Relaxed point defects in TiO2 (Pbca)

Each is one defect in a periodic cell, named by the atoms that it adds and removes. Nearby atoms may have rearranged, and its site needn't be the most stable one. Unless it was free, the lattice is the bulk crystal's, which may come from another functional.

Y in place of one Ti atom (O128Ti63Y, charge -1), loosely relaxed in r2SCAN:
192
Lattice="10.2685 -9.1892 0 10.2685 9.1892 0 0 -9.1892 10.9085" pbc="T T T"
Y 11.084 -7.876 0.481
Ti 6.984 -3.393 0.539
Ti 12.134 -3.414 0.542
Ti 5.861 1.184 0.523
Ti 10.979 1.182 0.536
Ti 16.1 1.185 0.528
Ti 7.002 5.781 0.525
Ti 12.139 5.777 0.539
O 7.492 -7.058 0.605
O 5.311 -2.47 0.621
O 10.45 -2.481 0.606
O 15.604 -2.455 0.619
O 7.544 2.109 0.612
O 12.653 2.122 0.618
O 10.459 6.697 0.608
O 12.996 -6.945 0.745
O 8.623 -4.494 0.807
O 13.814 -4.415 0.777
O 19.493 0.021 0.829
O 4.236 0.079 0.849
O 9.337 0.088 0.824
O 14.446 0.094 0.815
O 8.65 4.689 0.823
O 13.787 4.681 0.822
O 6.077 -4.504 1.917
O 11.207 -4.533 1.911
O 16.349 -4.497 1.915
O 6.789 0.078 1.91
O 11.894 0.089 1.919
O 16.974 0.094 1.933
O 11.218 4.684 1.921
O 12.05 -9.125 1.988
O 2.759 -2.495 2.144
O 7.888 -2.478 2.13
O 13.01 -2.48 2.141
O 18.156 -2.471 2.124
O 10.097 2.116 2.131
O 15.203 2.126 2.118
Ti 8.391 -8.032 2.171
O 9.991 -7.035 2.243
Ti 4.433 -3.411 2.216
Ti 9.558 -3.423 2.193
Ti 14.7 -3.406 2.204
Ti 8.42 1.181 2.212
Ti 13.538 1.181 2.207
O 5.057 2.086 2.163
Ti 9.572 5.791 2.203
Ti 13.643 -8.007 2.297
O 10.464 -11.296 3.327
O 7.489 -6.731 3.347
Ti 5.838 -5.792 3.256
Ti 10.964 -5.774 3.306
Ti 16.134 -5.768 3.266
O 10.448 -2.126 3.328
O 15.578 -2.125 3.348
Ti 1.9 -1.194 3.3
Ti 7.006 -1.188 3.264
Ti 12.123 -1.19 3.266
Ti 17.251 -1.187 3.258
O 7.548 2.481 3.339
O 12.654 2.467 3.35
Ti 10.981 3.409 3.262
O 12.641 -6.743 3.375
O 5.336 -2.131 3.351
O 8.624 -9.287 3.546
O 14.457 -4.706 3.529
O 9.337 4.509 3.549
O 4.188 -4.693 3.555
O 9.318 -4.68 3.558
O 3.58 -0.104 3.631
O 8.657 -0.097 3.556
O 13.778 -0.096 3.551
O 11.217 -9.278 4.648
O 1.629 -4.686 4.647
O 6.748 -4.693 4.635
O 11.904 -4.688 4.646
O 17.034 -4.686 4.644
O 11.21 -0.097 4.643
O 6.068 -9.289 4.656
O 6.106 -0.1 4.661
O 7.897 -2.131 4.85
O 18.153 -2.121 4.848
O 10.094 2.472 4.848
Ti 9.561 -10.364 4.91
O 4.943 -6.723 4.859
O 10.086 -6.698 4.904
O 15.228 -6.721 4.854
Ti 3.273 -5.783 4.939
Ti 8.387 -5.804 4.914
Ti 13.553 -5.79 4.931
Ti 18.694 -5.777 4.932
O 2.78 -2.129 4.88
O 13.012 -2.122 4.858
Ti 9.568 -1.193 4.936
Ti 14.686 -1.181 4.94
Ti 4.461 -1.194 4.963
O 10.463 -11.644 6.04
Ti 5.826 -8.01 5.998
Ti 10.981 -8.008 5.999
Ti 16.124 -8.002 5.991
Ti 1.865 -3.408 5.992
Ti 7.008 -3.424 5.98
Ti 12.134 -3.417 5.997
Ti 17.263 -3.401 5.983
O 10.453 -2.494 6.049
Ti 10.978 1.183 5.992
O 2.378 -7.055 6.093
O 7.508 -7.077 6.07
O 12.662 -7.076 6.074
O 17.8 -7.067 6.062
O 5.34 -2.486 6.083
O 15.583 -2.471 6.063
O 9.324 -9.097 6.27
O 14.486 -9.105 6.303
O 3.514 -4.502 6.277
O 8.634 -4.524 6.262
O 13.792 -4.511 6.263
O 18.916 -4.483 6.261
O 9.33 0.087 6.282
O 14.447 0.092 6.29
O 11.204 -13.663 7.362
O 6.749 -9.094 7.378
O 11.904 -9.102 7.37
O 17.033 -9.087 7.372
O 6.091 -4.514 7.359
O 11.211 -4.533 7.357
O 16.343 -4.498 7.36
O 11.899 0.077 7.352
O 10.086 2.138 7.543
Ti 9.554 -12.556 7.634
O 13.028 -11.67 7.591
O 7.872 -11.643 7.565
O 4.932 -7.076 7.591
O 10.093 -7.095 7.602
O 15.215 -7.062 7.571
Ti 9.554 -3.439 7.645
O 7.883 -2.483 7.569
O 13.021 -2.504 7.564
Ti 3.249 -8.011 7.689
Ti 8.409 -8.015 7.653
Ti 13.546 -8.008 7.661
Ti 18.684 -8.004 7.664
Ti 4.444 -3.412 7.654
Ti 14.696 -3.406 7.653
Ti 10.937 -14.928 8.706
Ti 6.988 -10.374 8.719
Ti 12.141 -10.379 8.72
Ti 5.865 -5.792 8.703
Ti 10.979 -5.79 8.719
Ti 16.082 -5.773 8.7
Ti 6.999 -1.195 8.708
Ti 12.09 -1.224 8.701
O 5.312 -11.311 8.794
O 10.456 -11.287 8.781
O 15.583 -11.311 8.792
O 7.531 -6.726 8.79
O 12.655 -6.726 8.799
O 17.753 -6.701 8.765
O 10.437 -2.202 8.753
O 2.328 -6.762 8.878
O 9.285 -13.793 8.967
O 3.491 -9.292 9.018
O 8.643 -9.287 9.003
O 13.785 -9.283 9.006
O 4.218 -4.694 8.982
O 9.324 -4.717 8.995
O 14.44 -4.689 8.989
O 8.636 -0.102 8.996
O 11.156 -0.255 9.989
O 9.932 -15.808 10.122
O 11.885 -13.895 10.117
O 6.71 -13.836 10.08
O 6.077 -9.287 10.09
O 11.218 -9.282 10.099
O 16.346 -9.285 10.098
O 6.769 -4.698 10.097
O 11.893 -4.694 10.103
Ti 8.334 -14.932 10.344
O 7.882 -11.301 10.312
O 13.016 -11.306 10.312
O 5.011 -6.709 10.299
O 10.094 -6.719 10.319
O 15.212 -6.717 10.3
O 7.862 -2.149 10.278
O 13.028 -2.142 10.304
Ti 13.589 -14.949 10.385
Ti 4.421 -10.371 10.392
Ti 9.567 -10.375 10.385
Ti 14.701 -10.378 10.389
Ti 8.416 -5.781 10.391
Ti 13.54 -5.781 10.389
Ti 9.552 -1.196 10.403

Mn in place of one Ti atom (MnO64Ti31, charge +3), loosely relaxed in r2SCAN:
96
Lattice="0 9.1892 -5.4542 0 -9.1892 -5.4542 -10.2685 0 -5.4542" pbc="T T T"
O -8.68 0.116 -14.466
Ti -8.463 -1.205 -13.119
Ti -9.542 3.402 -13.106
O -10.102 -2.149 -13.006
O -7.875 2.474 -13.045
O -6.786 -0.109 -12.81
O -8.695 -4.758 -11.699
O -9.328 -0.112 -11.712
O -4.203 -0.11 -11.726
O -8.638 4.5 -11.735
O -7.539 -2.163 -11.547
O -5.303 2.469 -11.51
Ti -5.859 -1.226 -11.424
Ti -6.991 3.417 -11.43
Mn -9.57 -7.977 -10.459
Ti -3.296 -3.466 -10.354
Ti -8.437 -3.433 -10.397
Ti -9.558 1.164 -10.383
Ti -4.406 1.156 -10.379
Ti -8.405 5.807 -10.42
O -8.092 -7.128 -10.295
O -10.087 -2.461 -10.27
O -4.958 -2.509 -10.322
O -7.881 2.126 -10.29
O -2.68 2.089 -10.33
O -10.106 6.73 -10.271
O -6.79 -4.535 -10.085
O -6.06 0.083 -10.089
O -0.796 0.158 -10.107
O -6.767 4.714 -10.105
O -9.325 -4.477 -8.976
O -4.194 -4.515 -8.991
O -8.656 0.107 -8.984
O -3.442 0.08 -9.033
O -9.299 4.69 -9.023
O -4.206 4.709 -8.994
O -5.335 -7.074 -8.8
O -7.505 -2.466 -8.84
O -2.386 -2.501 -8.766
O -5.289 2.111 -8.787
O -0.117 2.078 -8.837
Ti -5.853 5.839 -8.751
O -7.53 6.74 -8.817
Ti -7.015 -8.065 -8.663
Ti -5.81 -3.455 -8.712
Ti -0.735 -3.411 -8.701
Ti -6.98 1.199 -8.741
Ti -1.842 1.199 -8.684
Ti -8.329 -1.253 -7.751
Ti -9.507 3.44 -7.75
Ti -4.463 -5.855 -7.651
Ti -4.399 3.415 -7.673
Ti -3.304 8.038 -7.655
O -2.76 -6.709 -7.577
O -4.961 -2.117 -7.594
Ti -3.282 -1.188 -7.644
O -7.852 2.461 -7.554
O -2.727 2.483 -7.595
O -4.965 7.082 -7.582
O -10.075 -2.051 -7.509
O -6.072 -4.699 -7.359
O -6.778 -0.106 -7.383
O -1.611 -0.099 -7.364
O -6.087 4.528 -7.368
O -0.932 4.503 -7.361
O -0.888 -4.764 -7.346
O -4.208 -0.086 -6.282
O -3.502 4.49 -6.271
O -3.505 -4.688 -6.241
O -9.232 0.086 -6.159
O -7.554 -2.088 -6.084
O -2.404 -2.112 -6.051
O -5.325 2.485 -6.065
O -0.172 2.461 -6.077
Ti -6.934 3.486 -6.088
Ti -1.959 -5.693 -5.983
Ti -0.722 -1.181 -5.961
Ti -5.847 -1.145 -6.004
Ti -1.835 3.406 -5.979
O -2.381 7.067 -6.035
Ti -0.772 7.926 -6.004
O -0.096 -6.812 -5.918
Ti -3.274 -3.353 -4.874
Ti -4.431 1.209 -4.927
O -2.751 2.117 -4.856
O -4.962 -2.447 -4.847
O -6.128 0.137 -4.672
O -1.615 -4.482 -4.619
O -0.947 0.103 -4.626
O -1.613 4.676 -4.628
O -3.518 0.101 -3.544
O -2.383 -2.46 -3.315
Ti -1.862 1.197 -3.254
O -0.182 2.111 -3.292
Ti -0.703 -3.408 -3.246
O -1.619 -0.071 -1.867

Mn in place of one Ti atom (MnO64Ti31, charge -1, atomic moments summing to 3.9 μB), loosely relaxed in r2SCAN:
96
Lattice="0 9.1892 -5.4542 0 -9.1892 -5.4542 -10.2685 0 -5.4542" pbc="T T T"
O -8.6 0.046 -14.422
Ti -8.401 -1.184 -13.092
Ti -9.557 3.402 -13.109
O -10.092 -2.122 -13.028
O -7.883 2.472 -13.032
O -6.74 -0.091 -12.803
O -8.646 -4.688 -11.722
O -9.322 -0.099 -11.716
O -4.181 -0.091 -11.721
O -8.642 4.5 -11.72
O -7.501 -2.124 -11.494
O -5.317 2.474 -11.513
Ti -5.835 -1.179 -11.44
Ti -6.993 3.412 -11.444
Ti -8.394 -3.405 -10.365
Ti -3.266 -3.4 -10.386
Ti -9.556 1.183 -10.369
Ti -4.425 1.193 -10.384
Ti -8.411 5.766 -10.358
Mn -9.605 -8.02 -10.317
O -7.914 -7.088 -10.309
O -10.084 -2.479 -10.312
O -4.948 -2.475 -10.301
O -7.879 2.118 -10.313
O -2.758 2.13 -10.298
O -10.076 6.724 -10.315
O -6.757 -4.512 -10.091
O -6.068 0.094 -10.089
O -0.909 0.14 -10.113
O -6.748 4.683 -10.095
O -9.326 -4.499 -8.996
O -4.182 -4.503 -9.004
O -8.633 0.096 -9.005
O -3.495 0.095 -9.004
O -9.336 4.697 -8.999
O -4.187 4.684 -8.993
O -5.327 -7.07 -8.792
O -7.511 -2.485 -8.783
O -2.384 -2.466 -8.793
O -5.313 2.119 -8.784
O -0.183 2.134 -8.773
O -7.514 6.692 -8.772
Ti -7.016 -8.024 -8.722
Ti -5.855 -3.402 -8.724
Ti -0.693 -3.402 -8.717
Ti -6.994 1.183 -8.713
Ti -1.858 1.202 -8.712
Ti -5.843 5.77 -8.699
Ti -4.435 -5.77 -7.67
Ti -3.267 -1.186 -7.657
Ti -3.264 8 -7.652
O -2.757 -6.715 -7.582
O -10.085 -2.125 -7.588
O -4.945 -2.119 -7.578
Ti -8.418 -1.148 -7.6
O -7.891 2.476 -7.586
O -2.752 2.476 -7.574
Ti -9.585 3.398 -7.611
Ti -4.444 3.415 -7.643
O -4.944 7.067 -7.572
O -6.08 -4.689 -7.373
O -0.972 -4.665 -7.384
O -6.743 -0.089 -7.368
O -1.618 -0.092 -7.371
O -6.078 4.492 -7.364
O -0.946 4.5 -7.372
O -3.537 -4.674 -6.279
O -9.322 -0.113 -6.302
O -4.184 -0.092 -6.271
O -3.511 4.503 -6.27
O -0.226 -6.675 -6.12
O -7.507 -2.122 -6.053
O -2.384 -2.116 -6.059
O -5.328 2.468 -6.055
O -0.18 2.478 -6.058
O -2.377 7.082 -6.055
Ti -1.851 -5.793 -6.003
Ti -5.833 -1.2 -5.982
Ti -0.706 -1.186 -5.988
Ti -7.038 3.358 -5.957
Ti -1.856 3.413 -5.988
Ti -0.668 8.023 -6.01
Ti -3.277 -3.427 -4.939
Ti -4.433 1.182 -4.925
O -2.751 2.12 -4.854
O -4.953 -2.476 -4.847
O -1.621 4.695 -4.652
O -1.631 -4.492 -4.648
O -6.069 0.086 -4.638
O -0.945 0.093 -4.642
O -3.512 0.095 -3.543
O -0.186 2.123 -3.351
Ti -0.709 -3.416 -3.268
O -2.382 -2.473 -3.329
Ti -1.862 1.19 -3.267
O -1.624 -0.09 -1.923

Mn in place of one Ti atom (MnO64Ti31, charge +2, atomic moments summing to 2.9 μB), loosely relaxed in r2SCAN:
96
Lattice="0 9.1892 -5.4542 0 -9.1892 -5.4542 -10.2685 0 -5.4542" pbc="T T T"
O -8.69 0.107 -14.474
Ti -8.441 -1.216 -13.097
O -7.879 2.483 -13.078
Ti -9.554 3.434 -13.094
O -10.093 -2.14 -13.014
O -6.775 -0.109 -12.821
O -8.667 -4.71 -11.712
O -9.317 -0.103 -11.724
O -4.201 -0.105 -11.726
O -8.641 4.497 -11.727
O -7.533 -2.139 -11.535
O -5.314 2.468 -11.52
Ti -5.837 -1.209 -11.424
Ti -6.982 3.419 -11.436
Ti -8.432 -3.416 -10.381
Ti -3.275 -3.426 -10.368
Ti -9.563 1.186 -10.383
Ti -4.425 1.18 -10.387
Ti -8.424 5.778 -10.373
Mn -9.604 -8.002 -10.274
O -7.988 -7.1 -10.314
O -10.093 -2.465 -10.286
O -4.96 -2.498 -10.319
O -7.88 2.122 -10.31
O -2.75 2.113 -10.307
O -10.102 6.715 -10.288
O -6.784 -4.528 -10.081
O -6.08 0.086 -10.095
O -0.897 0.132 -10.088
O -6.761 4.703 -10.102
O -9.325 -4.479 -8.984
O -4.196 -4.507 -8.995
O -8.667 0.113 -8.979
O -3.483 0.086 -9.009
O -9.313 4.683 -8.988
O -4.198 4.702 -9.007
O -5.317 -7.076 -8.789
O -7.517 -2.462 -8.804
O -2.384 -2.494 -8.771
O -5.305 2.119 -8.79
O -0.15 2.126 -8.834
Ti -5.824 5.833 -8.76
O -7.525 6.739 -8.811
Ti -6.959 -8.035 -8.663
Ti -5.828 -3.432 -8.707
Ti -0.717 -3.436 -8.694
Ti -6.978 1.186 -8.729
Ti -1.873 1.167 -8.707
Ti -8.372 -1.213 -7.687
Ti -9.545 3.381 -7.66
Ti -4.394 3.411 -7.671
Ti -3.277 8.017 -7.65
O -2.747 -6.72 -7.578
Ti -4.413 -5.8 -7.644
O -4.957 -2.119 -7.586
Ti -3.276 -1.197 -7.645
O -7.855 2.466 -7.556
O -2.736 2.485 -7.593
O -4.955 7.08 -7.588
O -10.08 -2.083 -7.539
O -6.068 -4.687 -7.358
O -6.753 -0.105 -7.39
O -1.619 -0.094 -7.363
O -6.074 4.541 -7.379
O -0.937 4.507 -7.361
O -0.914 -4.74 -7.343
O -3.487 -4.707 -6.26
O -4.202 -0.092 -6.269
O -3.501 4.502 -6.276
O -9.282 -0.026 -6.195
O -7.547 -2.098 -6.065
O -2.391 -2.118 -6.056
O -5.319 2.495 -6.068
O -0.179 2.463 -6.085
Ti -6.935 3.51 -6.09
O -0.141 -6.829 -6.046
Ti -1.866 -5.789 -5.961
Ti -5.846 -1.164 -6.004
Ti -0.723 -1.182 -5.971
Ti -1.854 3.412 -5.985
O -2.384 7.085 -6.037
Ti -0.733 7.987 -5.972
Ti -3.26 -3.413 -4.92
O -4.951 -2.459 -4.863
Ti -4.424 1.206 -4.934
O -2.756 2.119 -4.863
O -6.142 0.14 -4.679
O -1.61 -4.504 -4.634
O -0.946 0.102 -4.642
O -1.62 4.68 -4.631
O -3.519 0.099 -3.544
O -2.384 -2.473 -3.325
Ti -1.867 1.181 -3.261
O -0.184 2.125 -3.341
Ti -0.709 -3.385 -3.242
O -1.61 -0.09 -1.909

Mn in place of one Ti atom (MnO128Ti63, charge +1, atomic moments summing to 2 μB), loosely relaxed in r2SCAN:
192
Lattice="10.2685 -9.1892 0 10.2685 9.1892 0 0 -9.1892 10.9085" pbc="T T T"
Mn 10.909 -8.04 0.525
Ti 6.994 -3.393 0.546
Ti 12.129 -3.411 0.528
Ti 5.843 1.188 0.531
Ti 10.975 1.185 0.526
Ti 16.109 1.18 0.532
Ti 6.977 5.764 0.544
Ti 12.126 5.777 0.533
O 7.523 -7.069 0.61
O 12.588 -7.103 0.572
O 5.316 -2.474 0.601
O 10.451 -2.474 0.609
O 15.576 -2.48 0.601
O 7.519 2.125 0.604
O 12.656 2.12 0.603
O 10.446 6.734 0.612
O 8.648 -4.502 0.825
O 13.767 -4.518 0.826
O 4.188 0.1 0.806
O 9.326 0.097 0.816
O 14.465 0.093 0.817
O 19.634 0.139 0.784
O 8.643 4.692 0.814
O 13.773 4.696 0.814
O 11.832 -9.059 1.864
O 6.072 -4.496 1.916
O 11.208 -4.494 1.913
O 16.342 -4.505 1.913
O 6.756 0.1 1.913
O 11.894 0.098 1.913
O 17.058 0.092 1.898
O 11.204 4.692 1.907
O 10.128 -7.093 2.084
O 2.741 -2.463 2.116
O 7.882 -2.474 2.126
O 13.014 -2.474 2.121
O 18.147 -2.479 2.126
O 4.931 2.129 2.112
O 10.087 2.121 2.124
O 15.23 2.115 2.128
Ti 8.411 -7.989 2.218
Ti 13.512 -7.983 2.155
Ti 4.42 -3.403 2.2
Ti 9.567 -3.398 2.208
Ti 14.687 -3.411 2.197
Ti 8.408 1.188 2.197
Ti 13.545 1.187 2.199
Ti 9.554 5.775 2.206
Ti 10.981 -5.785 3.242
Ti 1.836 -1.166 3.228
O 10.442 -11.311 3.335
O 7.529 -6.707 3.329
O 12.657 -6.702 3.321
Ti 5.838 -5.773 3.26
Ti 16.104 -5.787 3.259
O 5.306 -2.11 3.324
O 10.45 -2.116 3.34
O 15.585 -2.117 3.325
Ti 6.99 -1.178 3.258
Ti 12.132 -1.181 3.255
Ti 17.266 -1.186 3.257
O 7.513 2.473 3.332
O 12.654 2.477 3.329
Ti 10.976 3.409 3.256
O 8.649 -9.284 3.542
O 4.19 -4.686 3.541
O 9.33 -4.691 3.539
O 14.463 -4.685 3.548
O 3.468 -0.089 3.503
O 8.641 -0.092 3.543
O 13.778 -0.095 3.542
O 9.324 4.497 3.546
O 6.079 -9.28 4.632
O 11.205 -9.282 4.633
O 1.624 -4.688 4.635
O 6.764 -4.685 4.642
O 11.888 -4.688 4.634
O 17.029 -4.69 4.64
O 6.062 -0.089 4.629
O 11.215 -0.093 4.647
O 10.085 -6.72 4.83
O 2.728 -2.11 4.829
O 13.02 -2.12 4.848
Ti 9.562 -10.377 4.935
O 4.954 -6.71 4.851
O 15.218 -6.712 4.852
Ti 3.273 -5.78 4.925
Ti 8.416 -5.768 4.933
Ti 13.541 -5.777 4.926
Ti 18.673 -5.784 4.927
O 7.877 -2.111 4.854
O 18.152 -2.119 4.851
Ti 4.409 -1.179 4.909
Ti 9.556 -1.179 4.928
Ti 14.701 -1.189 4.919
O 10.087 2.477 4.859
Ti 5.848 -8.001 5.978
Ti 10.972 -8.001 5.977
Ti 16.103 -8.006 5.98
Ti 1.86 -3.397 5.968
Ti 6.981 -3.399 5.986
Ti 12.124 -3.414 5.967
Ti 17.269 -3.411 5.981
O 5.302 -2.468 6.045
Ti 10.974 1.185 5.985
O 10.442 -11.673 6.07
O 2.388 -7.074 6.059
O 7.524 -7.066 6.056
O 12.649 -7.067 6.054
O 17.784 -7.071 6.061
O 10.452 -2.465 6.066
O 15.591 -2.478 6.056
O 9.327 -9.093 6.271
O 14.449 -9.09 6.257
O 3.503 -4.495 6.265
O 8.647 -4.489 6.276
O 13.771 -4.498 6.273
O 18.912 -4.51 6.28
O 9.324 0.102 6.27
O 14.464 0.093 6.263
O 11.219 -13.701 7.363
O 6.763 -9.095 7.362
O 11.886 -9.092 7.365
O 17.025 -9.096 7.365
O 6.069 -4.492 7.368
O 11.212 -4.485 7.37
O 16.348 -4.507 7.369
O 11.886 0.101 7.387
O 7.888 -11.677 7.588
O 13.009 -11.659 7.568
Ti 3.29 -8.001 7.639
O 4.961 -7.067 7.574
O 10.085 -7.058 7.569
O 15.218 -7.074 7.578
Ti 14.718 -3.421 7.649
O 7.881 -2.469 7.585
O 13.027 -2.469 7.572
O 10.088 2.109 7.609
Ti 9.559 -12.614 7.667
Ti 8.408 -7.999 7.657
Ti 13.533 -8.007 7.65
Ti 18.673 -7.998 7.653
Ti 4.414 -3.414 7.656
Ti 9.561 -3.399 7.651
Ti 11.012 -14.968 8.693
Ti 6.997 -10.372 8.708
Ti 12.122 -10.376 8.706
Ti 5.833 -5.772 8.714
Ti 10.975 -5.777 8.707
Ti 16.106 -5.797 8.708
Ti 6.98 -1.179 8.707
Ti 12.183 -1.209 8.684
O 5.319 -11.312 8.783
O 10.446 -11.322 8.791
O 15.581 -11.306 8.782
O 2.408 -6.715 8.779
O 7.52 -6.707 8.784
O 12.654 -6.709 8.783
O 17.787 -6.718 8.791
O 10.459 -2.078 8.811
O 9.356 -13.92 9.02
O 3.522 -9.29 8.985
O 8.644 -9.285 8.997
O 13.772 -9.286 8.994
O 4.183 -4.691 9
O 9.331 -4.674 9
O 14.469 -4.69 8.999
O 8.653 -0.088 9.003
O 6.771 -13.888 10.107
O 11.888 -13.893 10.099
O 6.079 -9.284 10.094
O 11.208 -9.286 10.093
O 16.342 -9.283 10.092
O 6.758 -4.684 10.093
O 11.896 -4.683 10.091
O 0.978 -9.223 10.162
O 7.881 -11.311 10.307
O 13.015 -11.316 10.299
O 4.948 -6.715 10.306
O 10.088 -6.711 10.3
O 15.222 -6.714 10.308
O 7.879 -2.113 10.317
O 13.006 -2.1 10.309
O 10.139 -15.976 10.386
Ti 8.378 -14.955 10.399
Ti 13.526 -15.003 10.397
Ti 4.436 -10.368 10.38
Ti 9.561 -10.374 10.384
Ti 14.69 -10.376 10.377
Ti 8.41 -5.779 10.375
Ti 13.542 -5.781 10.38
Ti 9.535 -1.224 10.358

Mn in place of one Ti atom (MnO128Ti63, atomic moments summing to 2.9 μB), relaxed in r2SCAN:
192
Lattice="10.2685 -9.1892 0 10.2685 9.1892 0 0 -9.1892 10.9085" pbc="T T T"
Ti 6.999 -3.421 0.525
Ti 12.13 -3.413 0.527
Ti 5.836 1.187 0.529
Ti 10.972 1.186 0.528
Ti 16.105 1.186 0.53
Ti 6.996 5.786 0.526
Ti 12.124 5.783 0.528
Mn 10.92 -8.022 0.594
O 7.514 -7.068 0.618
O 12.593 -7.091 0.593
O 5.319 -2.478 0.603
O 10.451 -2.475 0.603
O 15.582 -2.476 0.601
O 7.514 2.123 0.603
O 12.652 2.118 0.601
O 10.449 6.722 0.608
O 9.356 -9.048 0.806
O 8.646 -4.507 0.819
O 13.77 -4.514 0.823
O 4.187 0.096 0.811
O 9.323 0.094 0.815
O 14.462 0.092 0.818
O 8.64 4.689 0.813
O 13.773 4.688 0.817
O 11.85 -9.091 1.869
O 6.075 -4.502 1.913
O 11.214 -4.493 1.916
O 16.344 -4.5 1.911
O 6.752 0.099 1.913
O 11.891 0.095 1.911
O 17.053 0.091 1.901
O 11.208 4.688 1.909
O 10.123 -7.075 2.092
O 2.743 -2.474 2.122
O 7.88 -2.475 2.125
O 13.019 -2.473 2.122
O 18.151 -2.476 2.126
O 4.928 2.128 2.117
O 10.083 2.119 2.122
O 15.224 2.114 2.13
Ti 8.405 -7.996 2.212
Ti 13.517 -7.991 2.164
Ti 4.424 -3.408 2.194
Ti 9.559 -3.408 2.195
Ti 14.694 -3.411 2.195
Ti 8.403 1.186 2.197
Ti 13.54 1.186 2.199
Ti 9.56 5.779 2.195
Ti 1.844 -1.175 3.235
O 10.443 -11.311 3.334
O 7.53 -6.707 3.328
O 12.656 -6.705 3.329
Ti 5.839 -5.776 3.258
Ti 10.99 -5.769 3.259
Ti 16.103 -5.779 3.256
O 5.305 -2.115 3.326
O 10.447 -2.118 3.331
O 15.587 -2.116 3.326
Ti 6.988 -1.184 3.255
Ti 12.127 -1.185 3.256
Ti 17.268 -1.187 3.258
O 7.512 2.475 3.329
O 12.652 2.477 3.328
Ti 10.971 3.409 3.255
O 8.649 -9.282 3.543
O 4.193 -4.688 3.542
O 9.329 -4.69 3.539
O 14.461 -4.681 3.549
O 3.476 -0.091 3.514
O 8.637 -0.093 3.542
O 13.776 -0.093 3.542
O 9.323 4.5 3.542
O 6.079 -9.279 4.633
O 11.205 -9.284 4.636
O 1.622 -4.691 4.639
O 6.762 -4.686 4.64
O 11.895 -4.68 4.645
O 17.026 -4.687 4.64
O 6.061 -0.091 4.631
O 11.208 -0.094 4.638
O 10.086 -6.72 4.834
O 2.732 -2.118 4.844
O 10.083 2.474 4.85
Ti 9.561 -10.38 4.934
O 4.953 -6.711 4.851
O 15.218 -6.71 4.853
Ti 3.272 -5.777 4.924
Ti 8.415 -5.77 4.93
Ti 13.541 -5.773 4.93
Ti 18.673 -5.781 4.925
O 7.876 -2.115 4.853
O 13.017 -2.115 4.852
O 18.149 -2.119 4.854
Ti 4.409 -1.185 4.915
Ti 9.558 -1.183 4.924
Ti 14.699 -1.186 4.922
Ti 5.847 -8.001 5.979
Ti 10.972 -8.004 5.978
Ti 16.102 -8.007 5.981
Ti 1.853 -3.412 5.985
Ti 6.984 -3.402 5.985
Ti 12.131 -3.396 5.995
Ti 17.261 -3.413 5.99
Ti 10.974 1.184 5.985
O 10.444 -11.672 6.066
O 2.386 -7.07 6.053
O 7.524 -7.067 6.054
O 12.648 -7.065 6.057
O 17.782 -7.072 6.055
O 5.304 -2.472 6.05
O 10.447 -2.47 6.063
O 15.585 -2.473 6.059
O 9.326 -9.095 6.272
O 14.447 -9.092 6.26
O 3.504 -4.5 6.269
O 8.642 -4.494 6.273
O 13.775 -4.495 6.277
O 18.909 -4.51 6.278
O 9.323 0.092 6.269
O 14.466 0.095 6.264
O 11.208 -13.703 7.376
O 6.762 -9.095 7.364
O 11.888 -9.093 7.365
O 17.021 -9.1 7.364
O 6.069 -4.495 7.369
O 11.207 -4.492 7.37
O 16.342 -4.498 7.371
O 11.9 0.101 7.367
O 7.887 -11.672 7.585
O 13.011 -11.663 7.576
Ti 3.281 -8.003 7.641
Ti 18.67 -8.003 7.65
O 4.958 -7.067 7.573
O 10.084 -7.062 7.572
O 15.219 -7.072 7.58
O 7.88 -2.474 7.583
O 13.015 -2.463 7.59
O 10.083 2.113 7.576
Ti 9.565 -12.618 7.665
Ti 8.406 -7.999 7.655
Ti 13.539 -8.002 7.651
Ti 4.419 -3.414 7.66
Ti 9.561 -3.402 7.655
Ti 14.686 -3.4 7.66
Ti 10.979 -14.998 8.725
Ti 7 -10.375 8.709
Ti 12.124 -10.374 8.708
Ti 5.828 -5.774 8.714
Ti 10.972 -5.777 8.709
Ti 16.111 -5.777 8.714
Ti 6.992 -1.183 8.715
Ti 12.133 -1.146 8.746
O 5.32 -11.305 8.786
O 10.448 -11.317 8.789
O 15.582 -11.308 8.785
O 2.391 -6.719 8.779
O 7.514 -6.711 8.784
O 12.649 -6.711 8.783
O 17.787 -6.72 8.789
O 10.451 -2.099 8.795
O 9.335 -13.906 9.013
O 3.522 -9.277 8.995
O 8.646 -9.282 8.996
O 13.774 -9.283 8.995
O 4.181 -4.693 8.999
O 9.324 -4.681 8.998
O 14.461 -4.686 9.002
O 8.639 -0.091 8.994
O 6.764 -13.889 10.099
O 11.888 -13.886 10.097
O 0.944 -9.252 10.118
O 6.083 -9.282 10.097
O 11.208 -9.283 10.093
O 16.341 -9.28 10.093
O 6.756 -4.682 10.092
O 11.891 -4.685 10.091
O 10.091 -15.955 10.329
O 7.885 -11.313 10.304
O 13.016 -11.312 10.302
O 4.941 -6.717 10.306
O 10.082 -6.713 10.302
O 15.218 -6.715 10.308
O 7.89 -2.103 10.318
O 13.024 -2.115 10.311
Ti 8.427 -14.999 10.394
Ti 13.514 -14.999 10.396
Ti 4.436 -10.378 10.383
Ti 9.561 -10.377 10.381
Ti 14.693 -10.374 10.378
Ti 8.403 -5.778 10.377
Ti 13.54 -5.777 10.378
Ti 9.584 -1.171 10.361
